Relaxed structures from a DFT study of the reaction Si-C + HBr → Si-Br + H-C of one molecule with one Si-C bond in hydrogenated amorphous silicon carbonitride (SiCN:H) with 39% H (modelled as Si36N22C28H54)

They can include metastable forms, forms that only their symmetry keeps from distorting, and reference structures, such as a clean host or a free molecule. Many lattices were held, and may come from another functional. Learned potentials proposed many of the starting structures, and made any amorphous part.

A cell of the film with the gas or its products, at a minimum along the reaction's path (1 Br, 28 C, 55 H, 22 N and 36 Si atoms), relaxed in r2SCAN+rVV10:
142
Lattice="11.5693 0.2679 -0.4327 0.2692 11.4984 0.0281 -0.4302 0.0328 11.6362" pbc="T T T"
C 7.841 11.162 0.074
H 8.236 3.495 0.242
Si 8.785 1.076 0.275
C 5.312 6.979 0.255
N 4.926 3.074 0.354
H 0.363 3.545 0.529
H 0.435 5.434 0.557
C 0.15 2.5 0.741
H 11.375 8.546 0.688
H 3.526 9.822 0.666
Si 3.374 3.761 0.91
C 7.982 2.69 0.951
Si 3.627 6.871 1.037
H 6.095 7.104 1.01
H 4.753 10.906 1.04
H 10.984 2.794 1.11
C 0.69 8.927 1.091
C 5.02 0.342 1.203
Si 1.729 1.591 1.154
Si 0.313 10.756 1.158
C 10.134 0.382 1.517
Si 6.238 3.14 1.513
Si 6.948 11.103 1.776
N 1.75 11.501 1.807
H 10.677 1.275 1.856
H 8.549 2.942 1.866
H 6.393 4.596 1.892
C 3.323 5.278 1.927
H 7.563 5.6 2.146
C 2.869 2.486 2.235
H 4.024 8.995 2.269
Br 8.643 6.544 2.396
H 11.54 6.926 2.36
H 4.24 5.13 2.526
C 3.428 8.093 2.454
Si 4.273 1.324 2.571
Si 1.615 8.51 2.672
N 6.248 9.853 2.808
N 7.755 0.448 2.923
N 5.683 2.297 2.94
H 6.822 9.04 3.044
Si 9.649 11.339 3.189
C 0.873 6.953 3.338
H 9.595 9.852 3.255
Si 2.078 5.542 3.398
Si 2.08 11.391 3.487
H 5.589 6.806 3.614
N 1.423 9.836 3.786
C 3.616 0.143 3.874
Si 2.049 2.717 3.875
N 1.105 4.168 3.88
Si 6.841 1.504 3.959
Si 4.261 7.376 4
N 1.003 1.321 4.103
Si 5.313 10.433 4.205
H 7.23 3.683 4.298
H 0.578 7.08 4.389
N 7.688 2.831 4.62
N 3.301 5.972 4.617
N 10.233 0.286 4.728
H 10.745 5.786 4.679
H 1.137 9.552 4.71
Si 11.339 1.639 4.867
N 10.464 3.143 4.883
H 5.41 4.473 4.934
C 5.877 0.437 5.126
C 4.72 8.853 5.132
Si -0.053 4.274 5.22
H 9.505 8.697 5.218
Si 4.129 1.116 5.433
C 3.194 2.827 5.408
Si 4.027 4.59 5.468
H 8.558 5.653 5.508
H 3.846 9.147 5.732
Si 8.922 3.194 5.756
H 5.491 8.511 5.841
H 8.309 9.815 5.887
H 6.483 0.277 6.026
C 9.3 9.376 6.052
H 1.498 10.194 6.2
Si 10.622 10.686 6.196
C 8.626 4.94 6.337
H 0.761 8.572 6.286
N 0.908 4.256 6.664
C 0.76 9.577 6.732
N 0.705 1.496 6.766
Si 1.874 2.826 6.843
H 1.457 5.107 6.805
N 3.783 0.339 6.924
H 7.678 4.971 6.887
H 9.417 5.281 7.015
H 9.26 8.777 6.967
H 4.481 10.912 6.983
N 8.497 2.16 7.145
N 4.042 4.99 7.148
H 7.533 2.498 7.285
H 4.156 5.963 7.414
H 5.466 2.944 7.931
H 7.159 11.058 7.928
C 10.598 11.558 7.885
Si 0.299 0.893 8.321
H 2.852 8.698 8.281
Si 8.778 0.985 8.387
Si 4.291 3.775 8.351
Si 1.633 9.558 8.381
Si 3.264 0.83 8.472
C 2.786 2.666 8.456
H 0.683 6.128 8.693
N 7.722 11.394 8.705
H 11.201 5.058 8.756
C 2.019 11.318 8.866
H 10.808 6.739 9.207
H 9.239 8.676 9.151
H 5.544 1.165 9.297
Si 10.872 10.411 9.41
N 0.156 2.223 9.498
C 0.052 5.751 9.503
H 4.63 4.443 9.623
N 0.583 8.942 9.649
C 4.637 0.755 9.748
H 6.622 9.341 9.832
C 9.37 9.424 9.949
Si 1.752 2.749 10.024
H 5.135 11.195 9.978
C 8.963 1.734 10.146
H 8.486 2.722 10.053
Si 7.742 10.294 10.087
Si 10.764 1.892 10.411
H 3.539 9.516 10.611
Si 1.874 11.321 10.696
H 9.628 8.857 10.849
N 1.967 4.128 11.088
Si 1.004 5.582 11.081
C 0.011 11.347 11.06
H 6.315 0.248 11.208
C 2.278 1.433 11.231
H 4.942 7.869 11.213
Si 1.328 8.575 11.211
H 5.098 6.109 11.308
C 2.72 9.781 11.29
Si 4.114 1.451 11.407
N 1.955 6.983 11.419

A cell of the film with the gas or its products, at a minimum along the reaction's path (1 Br, 28 C, 55 H, 22 N and 36 Si atoms), relaxed in r2SCAN+rVV10:
142
Lattice="11.5693 0.2679 -0.4327 0.2692 11.4984 0.0281 -0.4302 0.0328 11.6362" pbc="T T T"
C 7.824 11.131 0.091
H 8.211 3.455 0.249
Si 8.766 1.048 0.291
C 5.336 6.965 0.319
N 4.912 3.055 0.373
H 10.639 5.937 0.407
H 0.359 3.521 0.535
H 0.48 5.432 0.63
Br 9.224 6.268 0.646
H 11.364 8.53 0.714
H 3.517 9.807 0.686
C 0.136 2.482 0.758
Si 3.371 3.743 0.935
C 7.962 2.653 0.961
H 10.969 2.785 1.127
Si 3.635 6.858 1.067
H 6.098 6.887 1.103
C 0.685 8.904 1.114
H 4.736 10.888 1.061
C 5.004 0.323 1.221
Si 1.718 1.575 1.174
Si 0.303 10.736 1.179
C 10.121 0.358 1.533
Si 6.232 3.146 1.536
Si 6.932 11.088 1.795
N 1.739 11.486 1.827
H 10.66 1.256 1.869
H 8.537 2.92 1.867
H 6.387 4.577 1.913
C 3.316 5.264 1.948
C 2.856 2.472 2.255
H 4.022 8.98 2.293
H 4.232 5.112 2.546
H 11.499 6.95 2.472
C 3.424 8.08 2.479
Si 4.266 1.311 2.589
Si 1.61 8.498 2.698
N 6.228 9.84 2.832
N 7.741 0.424 2.945
N 5.672 2.278 2.959
H 6.82 9.05 3.094
Si 9.637 11.321 3.208
H 9.587 9.833 3.279
Si 2.072 5.531 3.421
C 0.874 6.95 3.389
Si 2.07 11.381 3.507
H 5.589 6.802 3.65
N 1.415 9.826 3.807
C 3.604 0.135 3.895
Si 2.038 2.705 3.895
N 1.092 4.158 3.896
Si 6.827 1.488 3.977
Si 4.256 7.365 4.029
N 0.991 1.31 4.123
H 7.31 3.663 4.219
Si 5.296 10.426 4.23
H 0.643 7.087 4.456
N 7.68 2.81 4.638
N 3.298 5.957 4.638
N 10.225 0.27 4.747
H 10.718 5.767 4.67
H 1.114 9.545 4.727
Si 11.327 1.626 4.886
N 10.452 3.13 4.902
H 5.406 4.45 4.972
C 5.865 0.427 5.151
Si -0.069 4.261 5.233
C 4.701 8.847 5.159
H 9.51 8.67 5.25
C 3.179 2.818 5.43
Si 4.116 1.109 5.454
Si 4.021 4.575 5.492
H 8.531 5.631 5.533
Si 8.909 3.172 5.777
H 3.822 9.142 5.751
H 5.466 8.509 5.877
H 8.305 9.802 5.886
H 6.467 0.267 6.052
C 9.292 9.361 6.071
H 1.492 10.179 6.219
Si 10.615 10.671 6.214
H 0.756 8.559 6.302
C 8.614 4.918 6.361
N 0.89 4.255 6.682
N 0.69 1.488 6.787
H 1.45 5.101 6.808
C 0.753 9.562 6.751
N 3.77 0.331 6.943
Si 1.857 2.82 6.864
H 7.67 4.947 6.92
H 9.41 5.266 7.03
H 9.237 8.777 6.996
H 4.473 10.906 7.004
N 8.479 2.135 7.16
N 4.021 4.981 7.172
H 7.518 2.477 7.304
H 4.144 5.954 7.434
H 7.143 11.036 7.944
C 10.588 11.541 7.903
H 5.455 2.947 7.978
Si 0.286 0.878 8.34
H 2.847 8.687 8.3
Si 8.763 0.961 8.405
Si 4.271 3.772 8.382
Si 1.626 9.545 8.4
Si 3.251 0.82 8.492
C 2.769 2.656 8.476
H 0.495 6.118 8.735
N 7.707 11.37 8.721
H 11.107 5.016 8.897
C 2.007 11.305 8.885
H 9.235 8.652 9.177
H 5.532 1.15 9.317
H 10.699 6.685 9.375
Si 10.863 10.392 9.428
N 0.14 2.206 9.519
C -0.047 5.725 9.6
H 4.592 4.449 9.653
N 0.578 8.923 9.667
C 4.624 0.742 9.767
H 6.616 9.31 9.842
Si 1.737 2.729 10.043
C 9.365 9.409 9.966
H 5.12 11.181 9.994
H 8.471 2.696 10.074
Si 7.732 10.267 10.103
C 8.949 1.708 10.162
Si 10.748 1.868 10.43
H 3.533 9.498 10.632
Si 1.864 11.305 10.715
H 9.616 8.847 10.871
N 1.954 4.111 11.11
Si 1.029 5.572 11.095
C 0.003 11.326 11.08
H 6.3 0.219 11.225
H 5.073 6.188 11.236
Si 1.321 8.562 11.231
C 2.266 1.418 11.251
C 2.714 9.766 11.309
Si 4.104 1.437 11.428
N 1.965 6.971 11.437
H 5.056 7.951 11.438

A cell of the film with the gas or its products, at a minimum along the reaction's path (1 Br, 28 C, 55 H, 22 N and 36 Si atoms), relaxed in r2SCAN+rVV10:
142
Lattice="11.5693 0.2679 -0.4327 0.2692 11.4984 0.0281 -0.4302 0.0328 11.6362" pbc="T T T"
Si 4.61 1.202 -0.128
H 7.083 11.023 -0.026
Si 8.836 1.073 0.206
C 5.3 6.838 0.294
H 8.254 3.449 0.431
N 5.007 2.846 0.468
H 0.464 3.474 0.648
H 0.485 5.285 0.583
H 11.302 8.486 0.674
H 3.459 9.715 0.707
C 0.24 2.425 0.82
Si 3.472 3.616 0.988
H 6.095 6.678 1.029
C 8.041 2.577 1.073
Si 3.626 6.782 1.093
C 0.638 8.841 1.095
H 4.772 10.624 1.122
Si 1.785 1.472 1.215
H 11.064 2.699 1.181
Br 8.034 8.966 1.195
Si 0.291 10.675 1.179
C 5.374 11.514 1.329
C 10.095 0.292 1.517
Si 6.296 2.959 1.664
H 10.625 1.2 1.844
N 1.74 11.389 1.854
H 8.627 2.769 1.99
C 3.381 5.165 1.971
H 6.366 4.385 2.087
Si 6.861 10.637 2.223
C 2.955 2.325 2.298
H 11.521 6.795 2.353
H 3.988 8.903 2.354
C 3.388 8.002 2.52
H 4.293 5.088 2.589
Si 4.317 1.093 2.655
Si 1.561 8.413 2.68
N 5.744 2.019 3.042
N 8.013 11.599 3.132
Si 9.718 11.193 3.232
C 0.86 6.828 3.317
N 6.023 9.6 3.288
H 9.886 9.73 3.327
Si 2.093 5.431 3.389
H 6.446 8.693 3.455
Si 2.028 11.285 3.545
N 1.14 4.051 3.84
N 1.346 9.73 3.808
Si 2.08 2.599 3.904
H 5.527 6.838 3.851
C 3.812 11.532 4.02
N 0.99 1.238 4.133
Si 6.852 1.222 4.107
Si 4.139 7.321 4.141
H 0.573 6.95 4.371
H 10.792 5.735 4.585
Si 5.094 10.289 4.553
N 3.24 5.865 4.672
H 1.022 9.441 4.719
N 10.23 0.26 4.77
N 7.696 2.532 4.805
N 10.475 3.124 4.779
H 6.976 3.265 4.766
Si 11.328 1.613 4.888
H 5.376 4.383 4.886
H 8.402 5.563 4.948
Si -0.021 4.218 5.154
H 9.37 8.83 5.159
C 5.795 0.281 5.294
C 4.388 8.737 5.409
Si 4.085 1.059 5.515
C 3.185 2.761 5.458
Si 4.018 4.502 5.491
Si 8.974 3.243 5.696
C 8.506 5.037 5.903
H 3.44 8.969 5.909
C 9.315 9.35 6.12
H 5.074 8.363 6.185
H 8.309 9.764 6.242
H 1.497 10.132 6.218
Si 10.626 10.671 6.238
H 6.64 11.614 6.236
H 0.724 8.526 6.315
H 7.538 5.073 6.42
H 9.226 5.593 6.514
N 0.907 4.233 6.631
N 0.691 1.5 6.794
H 1.434 5.098 6.761
C 0.751 9.532 6.759
Si 1.869 2.806 6.88
H 9.479 8.601 6.902
N 3.707 0.261 6.982
H 4.386 10.826 7.045
N 4.117 4.894 7.169
N 9.039 2.632 7.33
H 4.228 5.863 7.449
H 5.489 2.793 7.863
H 9.522 3.339 7.892
C 10.642 11.58 7.9
H 6.682 0.68 7.988
N 7.831 11.686 8.169
Si 0.338 0.867 8.345
Si 8.941 1.217 8.325
Si 4.36 3.65 8.347
H 2.817 8.614 8.333
Si 1.609 9.489 8.412
Si 3.226 0.756 8.524
C 2.811 2.608 8.488
H 0.806 6.017 8.744
H 11.311 4.941 8.752
H 9.246 8.709 8.942
C 2.003 11.244 8.905
H 10.91 6.616 9.226
H 6.553 9.651 9.248
H 5.419 1.234 9.318
Si 10.859 10.412 9.388
C 0.154 5.625 9.53
Si 7.717 10.549 9.502
N 0.257 2.175 9.56
H 4.767 4.268 9.627
N 0.54 8.887 9.671
C 9.253 9.531 9.668
C 4.606 0.663 9.77
H 5.225 11.126 9.879
C 9.078 1.87 10.141
Si 1.852 2.661 10.094
H 8.669 2.892 10.121
Si 10.853 1.873 10.464
H 6.652 0.933 10.594
H 9.232 9.07 10.662
H 3.518 9.402 10.662
Si 1.865 11.228 10.731
C 7.421 11.549 11.038
Si 1.073 5.457 11.13
C 0.001 11.295 11.093
N 2.075 4.024 11.164
H 4.926 6.065 11.187
Si 1.286 8.483 11.23
C 2.338 1.3 11.3
C 2.685 9.677 11.319
H 5.071 7.817 11.421
N 1.948 6.9 11.474

A cell of the film after the reaction (1 Br, 28 C, 55 H, 22 N and 36 Si atoms), relaxed in r2SCAN+rVV10:
142
Lattice="11.5693 0.2679 -0.4327 0.2692 11.4984 0.0281 -0.4302 0.0328 11.6362" pbc="T T T"
Si 4.605 1.216 -0.151
H 7.09 11.009 -0.052
Si 8.831 1.081 0.18
C 5.295 6.862 0.259
N 5.004 2.859 0.446
H 8.254 3.457 0.408
H 0.447 3.486 0.64
H 11.298 8.497 0.652
H 3.459 9.72 0.675
C 0.231 2.434 0.8
H 0.591 5.293 0.766
C 8.038 2.586 1.049
Si 3.472 3.628 0.97
H 6.087 6.698 0.995
Si 3.621 6.797 1.056
C 0.636 8.851 1.069
H 4.768 10.638 1.1
Si 1.781 1.486 1.192
H 11.056 2.699 1.162
Br 8.037 8.974 1.183
Si 0.288 10.686 1.154
C 5.37 11.529 1.306
C 10.09 0.301 1.492
Si 6.294 2.972 1.64
H 10.62 1.209 1.817
N 1.735 11.404 1.831
C 3.382 5.184 1.945
H 8.624 2.774 1.967
H 6.367 4.398 2.062
Si 6.86 10.653 2.201
C 2.952 2.339 2.277
H 3.987 8.917 2.323
H 11.511 6.82 2.367
C 3.386 8.016 2.489
Si 4.314 1.107 2.633
H 4.298 5.117 2.558
Si 1.561 8.429 2.654
N 5.741 2.033 3.02
N 8.011 11.615 3.111
Si 9.716 11.209 3.211
C 0.863 6.849 3.309
N 6.02 9.618 3.267
H 9.885 9.748 3.311
Si 2.094 5.448 3.364
H 6.449 8.713 3.439
Si 2.024 11.302 3.522
N 1.14 4.069 3.819
H 5.529 6.856 3.819
N 1.344 9.746 3.783
Si 2.078 2.616 3.883
C 3.808 11.548 3.998
Si 6.849 1.238 4.087
N 0.987 1.255 4.112
Si 4.141 7.336 4.11
H 0.604 6.979 4.369
Si 5.091 10.305 4.531
H 10.791 5.757 4.558
N 3.245 5.88 4.645
N 10.227 0.282 4.747
H 6.976 3.284 4.738
H 1.027 9.453 4.694
N 7.693 2.549 4.787
N 10.475 3.148 4.757
Si 11.325 1.635 4.866
H 5.379 4.397 4.869
H 8.404 5.588 4.929
Si -0.021 4.241 5.132
H 9.378 8.839 5.14
C 5.79 0.297 5.274
C 3.183 2.779 5.436
C 4.386 8.75 5.382
Si 4.08 1.076 5.493
Si 4.019 4.519 5.468
Si 8.973 3.263 5.674
C 8.504 5.057 5.882
H 3.44 8.975 5.887
C 9.308 9.373 6.092
H 5.077 8.373 6.154
H 8.302 9.794 6.189
H 1.491 10.155 6.19
Si 10.622 10.691 6.213
H 6.634 11.63 6.217
H 0.721 8.548 6.286
H 7.535 5.093 6.397
H 9.223 5.607 6.499
N 0.911 4.265 6.612
H 1.463 5.122 6.706
C 0.747 9.553 6.732
N 0.685 1.526 6.774
Si 1.867 2.829 6.86
H 9.452 8.635 6.888
N 3.696 0.28 6.958
H 4.357 10.837 7.019
N 4.11 4.914 7.146
N 9.05 2.65 7.305
H 4.216 5.884 7.424
H 9.593 3.329 7.849
H 5.488 2.823 7.863
C 10.638 11.597 7.876
H 6.678 0.704 7.966
N 7.558 0.21 8.113
Si 0.334 0.885 8.322
Si 8.939 1.235 8.3
Si 4.351 3.677 8.332
H 2.816 8.635 8.303
Si 1.606 9.506 8.383
Si 3.22 0.775 8.502
C 2.805 2.628 8.469
H 0.411 5.345 8.775
H 9.241 8.718 8.921
C 1.998 11.261 8.881
H 6.549 9.67 9.209
H 5.415 1.251 9.293
H 11.002 6.78 9.251
H 10.704 5.029 9.404
Si 10.854 10.426 9.361
N 0.25 2.191 9.539
Si 7.714 10.565 9.469
H 4.744 4.306 9.611
N 0.534 8.898 9.639
C 9.247 9.546 9.64
C 4.602 0.68 9.746
C -0.089 5.527 9.732
H 5.219 11.142 9.853
C 9.072 1.882 10.118
Si 1.843 2.678 10.075
H 8.662 2.904 10.097
Si 10.848 1.884 10.442
H 6.633 0.933 10.582
H 9.222 9.093 10.637
H 3.51 9.414 10.627
Si 1.861 11.241 10.707
C 7.417 11.553 11.014
H 4.926 6.098 11.143
C -0.004 11.306 11.068
N 2.061 4.032 11.156
Si 1.041 5.452 11.198
Si 1.279 8.491 11.198
C 2.333 1.312 11.277
C 2.679 9.685 11.289
N 1.938 6.906 11.434
H 5.064 7.847 11.397

A cell of the film after the reaction (1 Br, 28 C, 55 H, 22 N and 36 Si atoms), relaxed in r2SCAN+rVV10:
142
Lattice="11.5693 0.2679 -0.4327 0.2692 11.4984 0.0281 -0.4302 0.0328 11.6362" pbc="T T T"
Si 4.607 1.402 -0.154
H 5.524 7.926 -0.168
H 8.186 3.295 0.197
Si 8.761 0.891 0.319
N 4.957 3.05 0.434
C 5.382 6.976 0.359
H 0.337 3.493 0.497
C 8.011 10.791 0.511
H 0.479 5.434 0.603
H 8.737 9.978 0.629
H 11.386 8.508 0.66
H 3.547 9.824 0.73
C 0.139 2.454 0.753
C 7.954 2.523 0.949
Si 3.411 3.741 0.968
H 10.996 2.768 1.142
Si 3.674 6.86 1.09
H 6.141 6.908 1.146
C 0.704 8.889 1.096
H 4.841 10.871 1.1
Si 1.746 1.577 1.186
Si 0.326 10.717 1.189
C 5.09 0.315 1.275
C 10.157 0.345 1.569
Si 6.277 3.109 1.597
H 8.585 2.796 1.815
N 1.756 11.485 1.83
H 10.686 1.258 1.869
H 6.506 4.535 1.947
C 3.362 5.265 1.975
Si 6.966 11.084 2.009
C 2.886 2.466 2.276
H 4.028 8.989 2.325
H 11.529 6.919 2.419
C 3.433 8.083 2.497
Si 4.295 1.305 2.632
H 4.275 5.123 2.582
Si 1.615 8.493 2.692
N 5.702 2.272 3.035
N 6.22 9.84 2.988
N 7.796 0.44 3.105
H 6.8 9.044 3.256
H 9.625 9.842 3.31
Si 9.693 11.327 3.268
Si 2.097 5.534 3.421
C 0.88 6.94 3.369
Si 2.072 11.387 3.515
H 5.591 6.871 3.756
N 1.398 9.831 3.792
C 3.591 0.152 3.932
Si 2.069 2.71 3.911
N 1.126 4.16 3.889
N 1.013 1.323 4.133
Si 6.842 1.484 4.087
Si 4.229 7.399 4.078
Si 5.244 10.431 4.329
H 0.619 7.069 4.429
H 10.754 5.782 4.65
N 3.29 5.972 4.661
H 1.17 9.537 4.73
N 10.3 0.273 4.78
N 7.672 2.777 4.819
H 6.99 3.541 4.841
Si 11.362 1.655 4.903
N 10.476 3.149 4.856
H 5.408 4.502 5.007
H 10.079 8.59 5.07
C 5.836 0.418 5.204
Si -0.04 4.273 5.212
C 4.543 8.888 5.216
H 8.52 5.669 5.428
Si 4.117 1.131 5.494
C 3.198 2.842 5.458
Si 4.016 4.607 5.527
H 3.598 9.193 5.687
Si 8.984 3.243 5.813
H 8.674 9.401 5.776
C 9.726 9.156 5.939
H 5.206 8.567 6.027
H 6.452 0.213 6.081
H 1.752 10.249 6.25
Si 10.821 10.631 6.182
C 8.661 5.012 6.292
H 1.037 8.613 6.284
N 0.899 4.267 6.677
C 1 9.613 6.74
N 0.724 1.516 6.805
H 1.438 5.124 6.816
H 9.794 8.485 6.804
Si 1.882 2.847 6.889
H 7.736 5.038 6.881
H 9.456 5.448 6.91
N 3.79 0.359 6.991
H 4.447 10.913 7.03
N 4.013 5.023 7.202
N 8.91 2.415 7.37
H 4.158 5.997 7.456
Br 7.056 8.002 7.673
H 6.647 0.277 7.94
C 10.702 11.485 7.87
H 5.474 3.011 8.003
H 9.119 3.154 8.046
N 7.828 11.329 8.075
Si 8.894 0.945 8.299
Si 0.356 0.877 8.351
Si 4.285 3.82 8.415
H 3.003 8.723 8.396
Si 1.769 9.564 8.433
Si 3.321 0.86 8.547
C 2.793 2.684 8.512
H 0.737 6.115 8.741
H 11.289 5.014 8.788
Si 7.738 9.808 8.874
C 2.087 11.327 8.931
H 10.841 6.674 9.241
H 9.633 8.366 9.23
H 5.6 1.358 9.403
Si 10.936 10.36 9.372
C 0.111 5.716 9.544
N 0.165 2.179 9.559
C 9.364 9.346 9.646
H 4.597 4.5 9.688
N 0.671 8.914 9.655
C 4.738 0.813 9.806
H 6.581 9.781 9.78
H 5.339 11.278 9.999
C 8.924 1.548 10.143
H 8.378 2.503 10.076
Si 1.767 2.725 10.087
Si 10.745 1.81 10.444
H 9.189 9.163 10.711
H 3.597 9.518 10.684
Si 1.906 11.302 10.751
Si 1.055 5.565 11.132
C 0.02 11.281 11.079
N 1.991 4.1 11.152
Si 1.383 8.551 11.237
C 2.323 1.408 11.283
H 5.123 6.196 11.281
C 2.762 9.77 11.348
H 6.908 10.581 11.328
N 2.017 6.963 11.452

A cell of the film with the gas or its products, at a minimum along the reaction's path (1 Br, 28 C, 55 H, 22 N and 36 Si atoms), relaxed in r2SCAN+rVV10:
142
Lattice="11.5693 0.2679 -0.4327 0.2692 11.4984 0.0281 -0.4302 0.0328 11.6362" pbc="T T T"
C 7.871 11.135 0.081
Si 8.812 1.052 0.28
H 8.27 3.465 0.255
C 5.353 6.941 0.268
N 4.958 3.048 0.364
H 0.396 3.52 0.541
H 0.485 5.409 0.588
H 11.416 8.512 0.701
H 3.559 9.795 0.672
C 0.183 2.475 0.752
Si 3.412 3.737 0.919
C 8.013 2.659 0.962
Si 3.667 6.845 1.043
H 6.135 6.869 1.031
H 4.78 10.882 1.048
H 11.017 2.77 1.121
C 0.727 8.899 1.104
C 5.049 0.316 1.209
Si 1.764 1.567 1.164
Si 0.349 10.727 1.166
C 10.166 0.355 1.523
Si 6.272 3.142 1.529
Si 6.973 11.075 1.781
N 1.78 11.478 1.818
H 10.717 1.248 1.854
H 8.581 2.91 1.876
H 6.429 4.573 1.909
C 3.362 5.253 1.935
Br 8.818 7.345 2.091
C 2.903 2.462 2.245
H 4.074 8.968 2.273
H 11.585 6.91 2.396
H 4.284 5.108 2.526
C 3.475 8.069 2.461
Si 4.31 1.301 2.579
Si 1.662 8.486 2.681
H 9.312 8.602 2.673
N 6.269 9.838 2.823
N 7.785 0.412 2.938
N 5.719 2.267 2.949
H 6.77 8.967 2.998
Si 9.686 11.357 3.203
H 9.662 9.843 3.281
Si 2.126 5.519 3.408
C 0.928 6.933 3.358
Si 2.117 11.369 3.497
H 5.641 6.794 3.628
N 1.463 9.812 3.796
C 3.649 0.125 3.886
Si 2.087 2.696 3.884
N 1.144 4.148 3.887
Si 6.868 1.48 3.973
Si 4.307 7.351 4.009
N 1.037 1.3 4.113
H 7.357 3.652 4.207
Si 5.341 10.412 4.22
H 0.646 7.063 4.413
N 7.731 2.799 4.624
N 3.352 5.945 4.625
N 10.263 0.275 4.737
H 10.773 5.765 4.662
H 1.248 9.508 4.733
Si 11.377 1.626 4.877
N 10.501 3.128 4.891
H 5.457 4.434 4.962
C 5.909 0.415 5.142
C 4.749 8.832 5.144
Si -0.016 4.259 5.223
H 9.557 8.646 5.263
Si 4.16 1.097 5.445
C 3.228 2.806 5.42
Si 4.072 4.564 5.481
H 8.559 5.621 5.471
H 3.87 9.122 5.739
Si 8.957 3.174 5.763
H 8.343 9.808 5.826
H 5.517 8.493 5.858
H 6.512 0.253 6.043
C 9.322 9.367 6.053
H 1.519 10.194 6.214
Si 10.651 10.669 6.207
C 8.648 4.928 6.316
H 0.792 8.563 6.282
N 0.94 4.244 6.672
C 0.787 9.563 6.74
N 0.736 1.48 6.778
H 1.496 5.091 6.808
N 3.81 0.316 6.933
Si 1.906 2.811 6.854
H 7.701 4.96 6.871
H 9.437 5.301 6.978
H 9.232 8.807 6.99
H 4.501 10.886 6.99
N 8.531 2.151 7.158
N 4.073 4.968 7.161
H 7.574 2.504 7.311
H 4.187 5.941 7.426
H 5.497 2.923 7.945
H 7.181 11.047 7.938
C 10.627 11.54 7.894
Si 0.331 0.873 8.332
H 2.88 8.675 8.283
Si 8.808 0.966 8.396
Si 4.322 3.754 8.365
Si 1.662 9.537 8.389
Si 3.294 0.809 8.482
C 2.816 2.645 8.466
H 0.686 6.091 8.711
N 7.754 11.372 8.712
H 11.204 5.03 8.798
C 2.049 11.296 8.875
H 10.827 6.716 9.246
H 9.274 8.645 9.169
H 5.575 1.142 9.305
Si 10.903 10.387 9.419
N 0.187 2.199 9.51
C 0.065 5.723 9.533
H 4.66 4.419 9.639
N 0.614 8.919 9.657
C 4.668 0.732 9.757
H 6.653 9.318 9.833
Si 1.784 2.726 10.036
C 9.402 9.401 9.96
H 5.164 11.172 9.986
H 8.52 2.701 10.065
Si 7.773 10.268 10.092
C 8.995 1.711 10.155
Si 10.797 1.867 10.423
H 3.572 9.489 10.617
Si 1.907 11.297 10.705
H 9.656 8.842 10.867
N 2 4.104 11.098
Si 1.039 5.558 11.1
C 0.043 11.322 11.071
H 6.344 0.222 11.217
C 2.311 1.409 11.24
H 5.064 6.157 11.187
Si 1.362 8.549 11.219
C 2.753 9.756 11.296
Si 4.147 1.431 11.417
N 1.992 6.96 11.425
H 5.064 7.921 11.373
